Relaxed structures from a DFT study of an O vacancy near the interface of amorphous HfO2 on amorphous InGa3Zn2O8

They can include metastable forms and reference structures, such as a clean host or a free molecule. Learned potentials proposed many of the starting structures, and made any amorphous part.

A periodic cell (Ga60Hf80In20O319Zn40, charge +2), relaxed in HSE06:
519
Lattice="11 11 0 -11 11 0 0 0 25.96" pbc="T T T"
O -4.761 8.437 0.007
Ga 0.821 4.847 0.174
Ga 0.855 15.88 0.189
O 0.626 1.352 0.389
O 0.636 12.36 0.392
Ga -9.203 9.38 0.559
Ga 1.796 9.36 0.564
O 4.513 5.738 0.672
O -6.72 11 0.657
O 4.296 10.996 0.662
O 4.478 16.775 0.723
O 0.57 19.029 0.78
O -0.742 5.847 0.927
O 0.461 8.109 0.85
O -7.568 8.481 0.918
O 3.446 8.456 0.875
O -0.757 16.861 0.947
Zn -6.232 12.886 1.018
Zn 4.749 12.911 0.998
In -1.263 2.454 1.099
In -1.243 13.436 1.121
O -3.289 9.96 1.302
O 7.672 9.996 1.286
O 1.82 5.524 1.633
O -3.835 5.865 1.695
Zn -3.702 11.842 1.712
Zn 7.266 11.882 1.7
O 1.806 16.51 1.685
O -3.823 16.862 1.703
Zn -3.943 7.978 1.774
Zn 7.07 7.976 1.789
In -1.218 9.799 1.832
In 9.743 9.849 1.85
O -10.015 10.365 1.939
O 1.046 10.38 1.949
Ga -6.516 9.778 2.091
Ga 4.496 9.785 2.098
Ga -9.615 12.297 2.144
Ga 1.401 12.291 2.149
O 6.207 13.637 2.133
Zn -5.253 15.555 2.134
Zn 5.689 15.603 2.078
O -7.864 13.033 2.186
O 3.147 13.031 2.193
O -4.771 13.601 2.155
Ga 0.508 6.778 2.256
O -2.002 7.775 2.348
Ga 0.487 17.781 2.264
O -1.974 18.827 2.328
O 0.577 3.041 2.387
In 3.468 6.771 2.419
O 0.582 14.018 2.415
O -2.111 3.745 2.536
Ga -2.121 5.633 2.532
O -1.656 11.849 2.482
O 9.317 11.883 2.479
Ga -2.112 16.591 2.529
In 3.439 17.78 2.46
O -2.117 14.713 2.553
Zn 2.608 3.854 2.687
Zn 2.609 14.848 2.709
O 5.21 8.081 2.846
O -5.8 8.081 2.865
O -5.244 11.042 2.984
O 5.763 11.064 2.993
O 1.733 7.854 3.117
O 1.685 18.859 3.149
O 4.225 4.93 3.341
O -7.696 10.18 3.449
O 4.215 15.921 3.365
O -0.411 5.803 3.534
O 3.337 10.167 3.475
O -0.424 16.786 3.544
Zn 7.538 13.903 3.609
Ga -9.524 9.662 3.73
Ga 1.508 9.651 3.731
Zn -6.974 12.006 3.709
Zn 4.042 12.011 3.716
Zn -3.426 13.828 3.653
Ga 0.155 4.08 3.889
Ga 0.16 15.069 3.904
O -0.709 9.627 3.972
O -0.729 20.657 3.994
O 1.166 11.741 4.092
O -9.85 11.758 4.075
O -2.818 6.044 4.302
O -2.833 17.062 4.274
O 1.897 4.299 4.544
In -1.963 7.953 4.497
Ga -4.271 10.641 4.468
Ga 6.732 10.649 4.477
In -0.918 11.775 4.512
In 10.068 11.805 4.517
In -1.969 18.963 4.487
O 1.891 15.28 4.576
Ga -5.567 7.87 4.712
Ga 5.422 7.87 4.709
O -3.916 8.879 4.681
O 7.073 8.879 4.661
O 3.48 6.911 4.873
O -2.991 11.962 4.938
O 3.459 17.903 4.876
O -0.758 2.971 5.034
O 8.015 11.948 4.963
O -0.766 13.955 5.037
Ga 3.46 5.068 5.15
O -4.419 14.582 5.071
O 6.599 14.564 5.097
Ga 3.459 16.059 5.163
O 3.682 12.948 5.295
O -7.328 12.953 5.284
Ga -3.786 16.197 5.542
Ga -3.787 5.189 5.561
O 1.604 9.285 5.585
O 1.6 20.309 5.586
O -5.112 6.43 5.717
O 5.898 6.441 5.721
O -5.14 11.222 5.98
O 5.865 11.213 5.997
In -9.105 12.231 6.024
In 1.906 12.224 6.027
Ga 2.762 8.022 6.132
Ga 2.748 19.03 6.121
Zn -5.944 13.909 6.163
Zn 5.067 13.896 6.18
O -6.437 8.686 6.336
O 4.571 8.681 6.352
O -1.287 18.893 6.445
O -1.277 7.889 6.453
O -0.204 0.326 6.566
O -0.21 11.304 6.566
Zn 0.01 9.303 6.696
Zn -0.006 20.318 6.679
Ga -0.555 3.39 6.806
O 4.068 4.538 6.829
Ga -3.573 12.089 6.765
Ga 7.437 12.079 6.779
Ga -0.556 14.389 6.804
O 4.074 15.525 6.835
Ga -6.268 10.365 7.117
Ga 4.741 10.358 7.135
O 1.055 2.64 7.31
O -0.462 5.136 7.291
O -3.057 5.176 7.279
O 1.04 13.612 7.316
O -0.465 16.133 7.292
O -3.059 16.18 7.262
Zn -5.345 7.227 7.416
Zn 5.661 7.222 7.426
O -7.979 10.997 7.39
O 3.026 10.984 7.396
O -1.908 2.318 7.583
Ga -1.876 6.599 7.618
O -4.692 13.32 7.565
O -1.922 13.322 7.571
O 6.318 13.306 7.585
Ga -1.884 17.605 7.615
O 2.058 7.41 7.713
O 2.046 18.421 7.704
O 8.298 10.746 7.808
O -2.711 10.756 7.79
O -3.596 7.635 8.229
Ga -1.107 11.648 8.19
Ga 9.903 11.636 8.208
Zn 0.935 5.877 8.264
O 7.401 7.63 8.254
Zn 0.928 16.888 8.26
O -5.232 10.382 8.618
O 5.771 10.37 8.643
In -3.307 3.592 8.68
O 0.42 9.776 8.672
In -3.318 14.603 8.668
O 0.397 20.8 8.662
Ga 4.215 4.665 8.769
Ga 4.217 15.659 8.768
O -6.45 6.645 8.892
O 4.554 6.644 8.912
Ga -3.552 9.4 8.852
Ga 7.449 9.396 8.88
Ga -8.809 10.33 8.898
Ga 2.205 10.316 8.907
Zn 1.774 2.648 9.019
Zn 1.8 13.627 9.006
O -0.796 6.878 9.214
Zn -5.539 12.542 9.183
Zn 5.467 12.538 9.206
O -7.23 13.879 9.162
O 3.78 13.866 9.158
O -0.811 17.889 9.207
Ga 2.852 18.383 9.44
Ga 2.852 7.376 9.453
O 2.372 5.452 9.6
O -7.55 9.17 9.576
O 3.458 9.159 9.599
O -4.979 15.625 9.582
O 6.022 15.621 9.572
O 2.375 16.456 9.583
Ga -0.269 8.657 10.011
O -9.053 11.772 9.967
O 1.961 11.757 9.977
O -1.106 11.987 10.023
O 9.896 11.98 10.04
Ga -0.28 19.678 10.005
O -2.041 9.305 10.127
O 8.948 9.3 10.147
O 7.181 13.044 10.104
O -3.825 13.051 10.08
In -4.675 6.628 10.191
In 6.323 6.628 10.221
O -2.14 15.156 10.448
O -2.12 4.146 10.457
O -4.57 8.817 10.476
O 6.435 8.813 10.52
O 1.344 7.805 10.62
Ga -6.129 9.882 10.65
O 1.333 18.825 10.596
Ga -1.435 5.856 10.684
Ga 4.873 9.877 10.676
O 1.128 14.125 10.738
Ga -1.442 16.866 10.677
O 1.116 3.14 10.759
O -6.172 11.704 10.779
O 4.828 11.699 10.802
Ga -2.703 11.93 11.002
Ga 8.311 11.931 11.032
Zn -10.521 11.438 11.131
Zn 0.472 11.412 11.104
O -2.848 6.842 11.174
In -7.694 12.989 11.204
In 3.301 12.98 11.222
O -2.85 17.84 11.211
Ga 1.84 4.792 11.392
Ga 1.852 15.784 11.365
Zn -3.772 14.469 11.554
Zn 7.235 14.476 11.553
O 3.52 4.006 11.725
O -0.009 5.332 11.706
Ga -3.045 8.789 11.667
Ga 7.97 8.786 11.712
O 3.538 15.005 11.689
O -0.002 16.311 11.656
O 5.123 6.628 11.93
O -5.911 6.658 11.869
O 0.109 9.583 11.871
O 0.09 20.598 11.867
In -0.726 3.155 12.04
In -0.723 14.134 11.972
O -3.316 10.672 12.188
O 7.737 10.669 12.239
O -6.476 9.363 12.366
O 4.528 9.357 12.394
Ga 1.155 8.023 12.508
O -2.656 13.087 12.495
O 8.34 13.101 12.523
Ga 4.721 16.046 12.531
Ga 1.12 19.027 12.482
Ga 4.709 5.024 12.583
O -0.045 1.289 12.805
O -0.042 12.271 12.778
O 2.124 17.316 12.817
O 2.138 6.313 12.859
O -8.218 11.93 12.907
O 2.784 11.949 12.949
O -4.81 15.03 13.004
O 6.244 15.135 12.978
Zn -5.308 8.052 13.171
Zn 5.706 8.055 13.201
O 1.27 3.7 13.349
O 1.29 14.696 13.303
O -0.383 7.396 13.435
O -3.402 8.243 13.362
O 7.619 8.235 13.421
O -0.418 18.367 13.374
Zn -0.592 10.414 13.465
Zn 10.355 10.421 13.463
Zn -7.595 10.195 13.566
Zn 3.459 10.228 13.617
O -1.294 4.219 13.823
O -1.27 15.187 13.759
Hf 0.287 16.502 13.825
Hf 0.28 5.508 13.886
Hf 1.528 1.903 14.097
O 2.12 8.612 14.086
Hf -3.601 11.761 14.054
Hf 7.421 11.817 14.1
Hf 1.48 12.918 14.089
O 2.076 19.602 14.058
O 4.311 16.225 14.385
O 4.353 5.206 14.46
Zn -2.066 7.461 14.507
Zn -2.113 18.288 14.499
Hf 3.203 6.907 14.734
O -2.066 10.662 14.698
O 5.701 13.047 14.711
Hf 3.177 17.911 14.695
O 8.927 10.687 14.763
O -5.301 12.987 14.766
O -6.073 7.905 14.962
O 4.946 7.924 14.991
O -10.439 10.86 15.046
Hf 5.794 15.043 15.034
O 0.566 10.881 15.108
Hf -5.179 14.97 15.053
O -4.872 10.567 15.245
O 6.114 10.636 15.27
O -2.6 13.086 15.323
O 1.692 5.662 15.397
O 8.449 13.143 15.36
O -3.539 16.029 15.384
O 1.679 16.645 15.351
O -7.705 10.499 15.485
O 3.356 10.545 15.534
O -8.008 13.346 15.513
O 2.899 13.368 15.53
O -3.628 5.073 15.623
O -0.876 5.936 15.648
O 0.158 13.352 15.645
O -0.887 16.897 15.583
O 0.327 2.277 15.722
Hf -1.82 4.082 15.828
Hf -1.68 14.929 15.76
O -3.005 7.887 16.146
Hf -9.444 9.471 16.135
Hf -1.101 11.826 16.093
Hf -6.401 11.863 16.101
Hf 9.945 11.874 16.114
Hf 4.566 12.029 16.097
Hf 1.617 9.469 16.158
O -3.148 18.644 16.237
Hf -4.814 8.803 16.399
Hf 6.119 8.92 16.442
O 2.74 7.679 16.629
O 2.67 18.661 16.594
O 0.029 8.131 16.735
O -0.038 19.101 16.655
O 5.422 14.939 17.024
Hf 0.705 17.218 17.046
Hf 1.817 2.996 17.128
O -0.025 4.116 17.116
Hf 0.699 6.207 17.096
O 0.005 15.151 17.105
Hf 1.795 14.013 17.162
O -5.306 15.171 17.184
Hf -3.856 16.916 17.298
O -0.956 10.406 17.528
O 10.204 10.389 17.476
O -5.508 7.184 17.559
O 5.509 7.162 17.573
O -4.993 12.17 17.569
O 5.889 12.184 17.611
O -2.49 15.405 17.593
O -2.546 4.253 17.739
Hf -1.816 19.536 17.73
Hf -4.136 5.595 17.818
Hf -1.846 8.475 17.757
O 7.531 9.74 17.794
O -1.501 12.905 17.845
O -1.462 1.803 17.914
O -3.525 9.629 17.912
O -6.065 9.741 17.855
O -8.807 10.083 17.875
O 2.15 10.153 17.879
O -7.426 12.904 17.863
O 3.465 12.928 17.914
O 2.199 4.826 18.025
O 4.961 9.649 17.967
O 2.198 15.84 18.016
Hf -7.32 8.096 18.418
O 1.122 1.725 18.482
Hf 3.721 8.003 18.479
O 0.992 12.76 18.513
O -2.753 6.825 18.689
Hf -5.667 13.763 18.684
O -2.712 17.904 18.662
Hf 5.251 13.837 18.801
Hf -0.952 3.626 18.934
O -0.236 5.764 18.938
Hf -0.985 14.709 18.895
O -0.241 16.825 18.894
O 1.692 7.496 19.01
O 1.665 18.556 18.992
Hf -4.565 10.878 19.182
Hf 6.398 10.949 19.216
Hf -0.915 11.499 19.232
Hf 10.097 11.371 19.265
Hf -8.279 11.5 19.286
Hf 2.647 11.519 19.322
O 6.11 15.725 19.444
O -0.851 19.551 19.509
O -0.861 8.406 19.558
O 3.871 6.372 19.742
O -4.018 13.253 19.73
O 3.83 17.465 19.661
O 6.89 13.074 19.79
Hf 1.749 5.602 19.926
Hf 1.766 16.657 19.903
O 4.6 11.929 19.982
O -6.303 11.971 19.955
O -7.71 9.446 20.082
O 3.254 9.405 20.082
O -2.634 10.841 20.092
O 8.35 10.794 20.082
O -10.148 10.849 20.217
O 0.758 10.786 20.154
O -2.252 15.596 20.162
O 0.74 3.865 20.296
O -2.126 4.501 20.319
O 0.677 14.943 20.299
O -1.051 2.027 20.441
O 4.194 14.459 20.445
O -6.397 14.617 20.375
Hf -1.541 17.528 20.423
Hf -1.549 6.501 20.466
Hf 0.955 8.774 20.517
O -1.177 13.15 20.467
Hf 0.993 19.808 20.522
O -4.853 9.75 20.889
O 6.139 9.785 20.95
O -8.513 12.745 21.03
O 2.309 12.666 21.116
Hf 4.702 16.352 21.195
O 0.392 6.8 21.286
O -2.938 7.707 21.331
Hf -3.348 14.28 21.319
Hf 7.499 14.311 21.268
O 0.394 17.849 21.253
O -2.927 18.721 21.296
Hf 4.588 5.402 21.432
Hf 0.628 2.237 21.504
Hf 0.517 13.363 21.566
O 2.623 16.616 21.732
O 2.549 5.53 21.795
Hf -2.883 9.652 21.796
Hf 8.108 9.659 21.805
O -4.391 15.982 21.786
Hf -6.613 9.072 21.874
Hf 4.348 9.108 21.867
O -0.724 9.491 21.939
O -0.726 20.529 21.904
O -4.407 4.958 21.996
O -5.733 7.212 22.008
Hf -6.702 13.02 21.968
Hf 4.156 13.047 22.016
O 5.275 7.246 22.053
O 2.275 8.437 22.144
O 2.289 19.463 22.139
O -1.892 16.675 22.4
O -1.897 5.752 22.531
O -6.72 11.013 22.51
O 4.174 11.002 22.525
O -4.718 13.182 22.503
O 6.165 13.184 22.506
O -2.362 2.809 22.871
O -6.787 14.95 22.93
O 4.193 15.007 22.906
Hf -3.747 17.692 22.907
Hf -3.79 6.727 22.968
O -2.275 13.849 22.98
O 0.469 3.425 23.097
Hf 1.58 6.794 23.104
O 0.465 14.535 23.148
Hf 1.616 17.789 23.074
O 0.48 0.912 23.201
O 0.409 11.978 23.242
O -3.876 8.778 23.433
O 7.243 8.697 23.484
O -2.33 10.769 23.48
O 8.676 10.765 23.494
Hf -0.34 21.164 23.735
Hf -1.331 4.311 23.793
Hf -0.339 10.179 23.75
Hf -1.375 15.448 23.923
O 0.292 19.22 23.939
O 0.323 8.226 23.986
O -6.749 8.959 24.006
O 4.279 8.965 24.013
O -7.831 12.721 24.003
O 3.142 12.74 24.032
O 5.798 5.962 24.401
O 3.113 6.365 24.362
Hf -3.876 13.214 24.443
Hf 7.07 13.242 24.4
O 3.085 17.393 24.391
O 0.27 5.792 24.496
O -5.234 6 24.47
O 0.304 16.824 24.518
Hf -7.065 10.892 24.565
Hf 3.902 10.891 24.573
Hf 1.275 2.165 24.666
O -4.914 11.334 24.704
O 6.072 11.328 24.671
Hf 1.248 13.222 24.681
O -2.48 17.509 24.668
O -2.62 6.792 24.774
Hf 4.124 15.52 24.794
Hf 4.121 4.477 24.851
O -2.984 4.001 24.966
O -9.077 10.325 24.967
O 1.917 10.302 24.968
Hf -3.505 9.949 25.135
Hf 7.487 9.968 25.139
O -3.008 14.956 25.07
Hf 4.639 7.472 25.316
Hf -0.838 7.369 25.396
Hf -6.398 7.489 25.364
O -5.593 14.005 25.416
O 5.402 14.034 25.402
Hf -0.819 18.39 25.405
O -0.351 3.487 25.498
O 2.3 3.826 25.467
O -1.397 9.449 25.494
O -0.345 14.525 25.547
O 2.315 14.857 25.476
O -1.404 20.425 25.515
Zn -3.777 5.534 25.787
Zn -3.824 16.53 25.796
O 6.314 8.355 25.94
O -2.768 12.317 25.901
O 8.193 12.36 25.881
